Relaxed structures: WGe2 on Cd2SeTe(001)

The contact is strained to fit the semiconductor's face, in one or more orientations, and the learned potential PET-MAD chose the terminations. DFT then relaxed each cell, with the semiconductor's middle held.

A periodic cell with two interfaces (Cd42Ge63Se20Te20W27), relaxed in r2SCAN:
172
Lattice="-9.0005 4.5008 0 -4.5002 -9.0015 0 -0.7876 4.4563 41.2107" pbc="T T T"
Cd -6.75 -6.751 0
Cd -11.251 -2.25 0
Cd -6.75 -2.25 0
Cd -2.25 -2.25 0
Cd -6.75 2.25 0
Te -4.5 -6.751 1.693
Te -9.001 -2.25 1.693
Te -4.5 -2.25 1.693
Te -9.001 2.25 1.693
Te -4.5 2.25 1.693
Cd -9.001 -4.501 3.385
Cd -4.5 -4.501 3.385
Cd -9.001 0 3.385
Cd -4.5 0 3.385
Cd -9 4.501 3.385
Se -11.251 -4.501 4.854
Se -6.75 -4.501 4.854
Se -11.251 0 4.854
Se -6.75 0 4.854
Se -2.25 0 4.854
Cd -6.75 -6.751 6.324
Cd -11.251 -2.25 6.324
Cd -6.75 -2.25 6.324
Cd -2.25 -2.25 6.324
Cd -6.75 2.25 6.324
Te -9.002 -2.363 8.004
Te -4.493 -2.195 8.018
Te -9.007 2.233 8.009
Te -4.498 2.343 7.999
Te -4.502 -6.756 8.064
Cd -8.888 -0.087 9.594
Cd -4.524 -4.443 9.695
Cd -4.591 0.11 9.651
Cd -9.055 4.452 9.737
Cd -9.032 -4.518 9.854
Se -11.134 -0.141 11.037
Se -6.751 -0.066 11.177
Se -2.377 0.297 11.16
Se -6.848 4.187 11.231
Se -6.701 -4.246 11.257
Cd -11.376 -2.462 12.411
Cd -6.262 -6.451 12.596
Cd -5.929 -2.062 12.824
Cd -7.369 1.947 12.851
Ge -10.302 1.335 13.035
Ge -3.128 -1.329 13.055
Ge -3.87 -5.141 14.02
Ge -9.238 -2.63 14.071
Ge -9.488 4.961 14.083
Ge -9.039 -4.794 15.227
Ge -6.037 1.5 15.205
Ge -6.083 -6.016 15.331
Ge -11.916 -3.028 15.323
Ge -4.582 -3.013 15.316
Ge -7.385 -1.496 15.308
Ge -3.002 -0.071 15.283
Ge -10.499 0.056 15.291
Ge -8.947 2.862 15.35
W -12.735 -0.821 16.636
W -9.741 -2.197 16.666
W -11.292 2.222 16.707
W -3.789 2.179 16.654
W -6.773 3.745 16.726
W -9.831 5.249 16.683
W -6.729 -3.775 16.758
W -5.249 -0.733 16.752
W -8.254 0.706 16.755
Ge -9.017 -4.504 17.926
Ge -6.01 -6.037 18.002
Ge -12.011 -3.011 17.994
Ge -4.51 -3.026 17.991
Ge -7.5 -1.523 18.004
Ge -10.516 -0.031 18.002
Ge -3.016 -0.027 18.011
Ge -6.02 1.493 17.968
Ge -9.033 2.984 17.991
Ge -6.765 -3.769 19.437
Ge -5.272 -0.764 19.439
Ge -8.255 0.736 19.435
Ge -11.266 2.23 19.443
Ge -3.778 2.238 19.425
Ge -6.76 3.725 19.429
Ge -9.757 -2.274 19.456
Ge -12.771 -0.77 19.453
Ge -9.765 5.227 19.46
W -6.027 -6.017 20.765
W -9.014 -4.521 20.768
W -12.018 -3.034 20.77
W -4.51 -3.014 20.764
W -7.511 -1.51 20.775
W -10.524 -0.009 20.783
W -3.009 -0.021 20.784
W -6.01 1.49 20.763
W -9.014 2.975 20.752
Ge -6.763 -3.761 22.08
Ge -9.765 -2.266 22.102
Ge -12.768 -0.773 22.078
Ge -5.261 -0.76 22.102
Ge -8.269 0.738 22.094
Ge -11.263 2.237 22.106
Ge -3.77 2.227 22.094
Ge -6.764 3.727 22.093
Ge -9.768 5.226 22.106
Ge -4.508 -3.011 23.542
Ge -7.512 -1.504 23.55
Ge -6.004 1.487 23.533
Ge -9.027 2.976 23.53
Ge -1.529 2.981 23.54
Ge -7.511 5.976 23.549
Ge -10.536 -0.022 23.574
Ge -3.019 -0.017 23.576
Ge -4.494 4.486 23.56
W -6.718 -3.738 24.782
W -9.764 -2.27 24.844
W -12.816 -0.798 24.779
W -5.291 -0.752 24.848
W -8.258 0.778 24.784
W -3.785 2.203 24.82
W -11.256 2.274 24.828
W -6.776 3.694 24.778
W -9.736 5.222 24.828
Ge -4.536 -2.951 26.209
Ge -7.528 -1.585 26.238
Ge -10.309 -0.023 26.229
Ge -6.046 1.428 26.246
Ge -1.499 2.914 26.201
Ge -9.004 3.036 26.241
Ge -4.693 4.483 26.209
Ge -7.493 6.062 26.237
Ge -3.001 -0.016 26.307
Ge -7.06 -4.154 27.439
Ge -12.463 -0.395 27.431
Ge -6.85 1.199 28.599
Ge -8.23 3.215 28.613
Cd -7.394 -1.468 28.926
Cd -7.613 5.851 28.912
Cd -2.871 0.27 28.973
Te -5.037 -2.217 30.223
Te -4.916 2.039 30.218
Te -10.232 2.41 30.158
Te -9.776 -2.268 30.259
Te -9.935 6.637 30.278
Cd -5.323 -4.474 31.854
Cd -9.891 0.044 31.886
Cd -5.2 4.442 31.894
Cd -5.32 -0.128 32.057
Cd -9.757 4.482 32.077
Se -12.092 -0.036 33.404
Se -7.63 -0.024 33.395
Se -7.448 4.436 33.403
Se -3.01 4.449 33.418
Se -3.04 -0.044 33.502
Cd -7.538 -2.295 34.886
Cd -12.038 2.206 34.886
Cd -7.538 2.206 34.886
Cd -3.038 2.206 34.886
Cd -7.538 6.707 34.886
Te -9.788 -2.295 36.579
Te -5.288 -2.295 36.579
Te -9.788 2.206 36.579
Te -5.288 2.206 36.579
Te -9.788 6.707 36.579
Cd -5.288 -4.545 38.271
Cd -9.788 -0.045 38.271
Cd -5.288 -0.045 38.271
Cd -9.788 4.456 38.271
Cd -5.288 4.456 38.271
Se -12.038 -0.045 39.741
Se -7.538 -0.045 39.741
Se -3.038 -0.044 39.741
Se -7.538 4.456 39.741
Se -3.038 4.456 39.741

A periodic cell with two interfaces (Cd20Ge24Se10Te10W12), relaxed in r2SCAN:
76
Lattice="4.5002 4.5008 0 -4.5002 4.5008 0 4.4325 -0.0094 44.2066" pbc="T T T"
Cd -2.25 2.25 0
Cd 2.25 2.25 0
Te 0 2.25 1.693
Te 0 6.751 1.693
Cd 0 4.501 3.385
Cd 4.5 4.501 3.385
Se -2.25 4.501 4.854
Se 2.25 4.501 4.854
Cd 2.25 2.25 6.324
Cd 2.25 6.751 6.324
Te 0.008 2.251 8.027
Te -0.007 6.752 8.027
Cd 0.005 4.502 9.734
Cd 4.505 4.502 9.734
Se -2.245 4.308 11.194
Se 2.255 4.696 11.194
Cd 2.257 2.252 11.975
Te 0.022 2.253 13.97
Cd -2.243 4.181 14.001
Cd 2.258 4.824 14
Te -0.007 6.753 13.969
Ge -2.24 4.529 16.62
Ge 2.262 4.482 16.62
Ge 0.031 2.253 16.67
Ge -0.011 6.753 16.67
W 2.26 2.254 18.105
W 0.011 4.504 18.105
W 4.51 4.504 18.109
W 2.26 6.755 18.082
Ge 0.006 2.254 19.406
Ge -2.238 4.5 19.397
Ge 2.26 4.51 19.397
Ge 0.014 6.754 19.406
Ge 2.26 2.254 20.896
Ge 0.011 4.504 20.898
Ge 4.511 4.504 20.897
Ge 2.261 6.755 20.899
W -2.24 4.505 22.232
W 2.261 4.504 22.233
W 0.008 2.254 22.288
W 0.012 6.754 22.287
Ge 2.26 2.253 23.624
Ge 0.01 4.504 23.623
Ge 4.511 4.504 23.623
Ge 2.26 6.754 23.622
Ge 4.515 2.253 25.124
Ge 2.26 4.507 25.111
Ge 6.759 4.497 25.115
Ge 4.507 6.757 25.121
W 2.256 2.249 26.412
W 0.008 4.502 26.407
W 4.51 4.505 26.414
W 2.262 6.753 26.437
Ge 2.263 4.473 27.838
Ge 4.501 2.301 27.902
Ge 6.755 4.528 27.862
Ge 4.548 6.758 27.917
Se 2.283 4.438 30.352
Se 6.727 4.518 30.374
Cd 0.102 5.976 30.368
Cd 3.774 6.731 30.423
Cd 2.177 2.298 32.135
Te 4.727 2.271 33.217
Te 4.195 6.769 33.289
Cd 4.426 4.498 34.945
Cd -0.081 4.571 34.928
Se 2.176 4.483 36.407
Se 6.677 4.501 36.41
Cd 2.182 2.241 37.882
Cd 2.182 6.742 37.882
Te 4.433 2.241 39.575
Te 4.433 6.742 39.575
Cd -0.068 4.491 41.267
Cd 4.433 4.491 41.267
Se 2.182 4.491 42.736
Se 6.683 4.491 42.736

A periodic cell with two interfaces (Cd28Ge56Se16Te16W26), relaxed in r2SCAN:
142
Lattice="4.5002 4.5008 0 -9.0005 9.0015 0 1.8302 -3.5722 39.9078" pbc="T T T"
Cd -2.25 2.25 0
Cd 2.25 2.25 0
Cd -6.75 6.751 0
Cd -2.25 6.751 0
Te 0 2.25 1.693
Te -4.5 6.751 1.693
Te 0 6.751 1.693
Te -4.5 11.252 1.693
Cd 0 0 3.385
Cd -4.5 4.501 3.385
Cd 0 4.501 3.385
Cd -4.5 9.002 3.385
Se -2.25 4.501 4.854
Se 2.25 4.501 4.854
Se -6.75 9.002 4.854
Se -2.25 9.002 4.854
Cd -2.25 2.25 6.324
Cd 2.25 2.25 6.324
Cd -6.75 6.751 6.324
Cd -2.25 6.751 6.324
Te -0.003 2.192 7.96
Te -4.479 11.166 8.028
Te -4.496 6.561 8.081
Te 0.01 6.562 8.072
Cd -5.121 8.824 9.501
Cd -0.014 -0.063 9.68
Cd -4.114 4.269 9.733
Cd 0.192 4.23 9.863
Se 2.08 0.67 11.074
Se 2.384 4.634 11.258
Se -2.025 4.536 11.387
Se -0.915 7.929 12.13
Ge -6.075 7.03 13.14
Ge -4.738 10.426 13.383
Ge 4.095 4.084 13.485
Ge 1.388 5.565 13.507
Ge 1.453 2.766 13.602
Ge -0.877 3.327 13.628
Ge -3.831 6.279 13.619
W 2 0.318 13.703
W -3.375 3.67 13.672
W -1.29 5.882 13.668
Ge -2.417 9.199 13.729
W 2.544 4.295 15.602
Ge -0.454 7.385 15.629
Ge -5.635 8.068 15.638
Ge -2.678 5.079 15.749
W -5.266 5.456 15.736
Ge 0.675 -0.468 15.801
Ge 2.918 1.72 15.75
Ge -2.243 2.402 15.764
Ge -0.057 4.705 15.79
W -3.015 7.668 15.766
Ge -3.448 10.34 15.845
W 0.342 2.085 15.932
Ge -4.498 6.9 17.837
Ge -1.125 1.261 17.912
Ge 1.148 3.518 17.9
W -1.476 3.883 17.919
Ge -4.083 4.236 17.914
W 0.792 6.123 17.875
Ge -1.824 6.488 17.917
W -7.097 7.254 17.882
Ge -2.232 9.139 17.868
W -4.845 9.51 17.911
Ge 1.555 0.859 17.962
Ge 3.782 3.112 17.977
Ge -2.909 3.06 20.009
Ge -0.661 5.312 20.018
W -3.272 5.671 20.027
W -1.011 7.924 20.021
Ge -6.278 8.687 20.04
Ge -4.027 10.922 20.021
W 0.106 0.037 20.064
W 2.361 2.303 20.087
Ge -0.256 2.658 20.081
Ge 1.991 4.918 20.104
Ge -5.869 6.033 20.059
Ge -3.627 8.27 20.07
Ge -4.691 4.851 22.142
Ge 3.577 1.076 22.245
Ge 0.917 1.475 22.167
W -1.69 1.847 22.185
Ge 3.184 3.736 22.175
W 0.576 4.083 22.178
Ge -2.045 4.446 22.199
Ge 0.211 6.703 22.206
Ge -2.459 7.11 22.185
W -5.075 7.455 22.177
W -2.811 9.718 22.17
Ge 1.338 -1.185 22.256
W -1.247 5.89 24.217
Ge 1.799 2.856 24.288
Ge -6.473 6.635 24.329
Ge -4.215 8.876 24.276
W 2.139 0.242 24.413
Ge -0.502 0.659 24.383
W 4.42 2.524 24.424
Ge -0.861 3.304 24.356
W -3.457 3.606 24.401
Ge 1.354 5.519 24.362
Ge -3.875 6.191 24.427
Ge -1.535 8.526 24.413
W 0.467 2.201 26.344
W 2.483 4.169 26.353
W -2.962 7.639 26.379
Ge 3.059 1.59 26.528
Ge -0.134 4.807 26.536
Ge -2.665 5.091 26.466
Ge -0.434 7.34 26.488
Ge -5.476 8.031 26.514
Ge -3.351 10.142 26.462
Ge 0.546 -0.374 26.583
Ge -2.131 2.308 26.765
Te 1.898 -1.421 28.73
Te 1.429 3.239 28.916
Te -3.293 3.169 29.115
Te -3.217 7.629 29.112
Cd 2.003 0.967 30.497
Cd -2.445 5.401 30.57
Cd 1.874 5.483 30.71
Cd -2.496 9.793 30.667
Se -0.325 0.909 32.045
Se 4.149 0.945 32.093
Se -4.818 5.428 32.139
Se -0.374 5.415 32.194
Cd -0.42 3.179 33.584
Cd 4.08 3.179 33.584
Cd -4.92 7.68 33.584
Cd -0.42 7.68 33.584
Te 1.83 -1.322 35.276
Te -2.67 3.179 35.276
Te 1.83 3.179 35.276
Te -2.67 7.68 35.276
Cd 1.83 0.929 36.968
Cd -2.67 5.429 36.968
Cd 1.83 5.429 36.968
Cd -2.67 9.93 36.968
Se -0.42 0.929 38.438
Se 4.08 0.929 38.438
Se -4.92 5.429 38.438
Se -0.42 5.429 38.438
